Crystal record: Ti4MoN5 (I4/mmm)

This crystal was modelled from Ti4CrN5 (I4/mmm; itself a constructed crystal) by replacing Cr by Mo.

How was it computed?
r2SCAN: meta-GGA DFT (VASP), gave the structure
PBEsol: plane-wave DFT (VASP), relaxed for itself
MACE-MPA-0: machine-learned potential, relaxed for itself

Computing times, on virtual CPUs of a shared Intel Xeon server
Method | k-points | One run
r2SCAN (VASP) | 10×10×10 | 2.8 min on 4 CPUs
PBEsol (VASP) | 10×10×10 | 2.9 min on 2 CPUs
SCAN+rVV10 (VASP) | 10×10×10 | 6.6 min on 2 CPUs
MACE-MPA-0 | n/a | under 1 s on 1 CPU
One run is the wall time to compute the 10-atom cell from scratch, at fixed geometry with those k-points, plus any analysis of its bands, orbitals and charges, which differs between methods.

A machine-learned potential finds that this structure, once disturbed, distorts and gains at least 22 meV per atom. The density of states is a broadened average over interpolated bands, and can be 20% or more from the value at the Fermi level itself.

Where are the atoms?
The crystal is tetragonal (I4/mmm). Its primitive cell in extended XYZ format, in Å:
10
Lattice="0 -3.0089 0 -3.0089 0 0 1.5045 -1.5045 -10.6588" pbc="T T T"
N -1.504 -1.504 0
N -1.504 -1.504 -8.478
N 0 -3.009 -2.181
N -1.504 -1.504 -4.253
N 0 -3.009 -6.406
Ti -1.504 -1.504 -6.368
Ti 0 -3.009 -4.291
Ti -1.504 -1.504 -2.118
Ti 0 -3.009 -8.541
Mo 0 0 0

What does the calculation predict?
Formation energy (eV/atom): r2SCAN gives −1.624, PBEsol gives −1.629, MACE-MPA-0 gives −1.470
Volume per atom (Å³): r2SCAN gives 9.65, PBEsol gives 9.42, MACE-MPA-0 gives 9.69
Bulk modulus (GPa): MACE-MPA-0 gives 275
Density of states at E_F (states/eV per atom): r2SCAN gives 0.43, PBEsol gives 0.43

It has no band gap in r2SCAN, and the states at the Fermi level are mainly Ti d and Mo d.

What is known of its stability?
At 0 K, MACE-MPA-0 finds it unstable, with imaginary vibration in a supercell of 40 atoms (down to 113i cm⁻¹).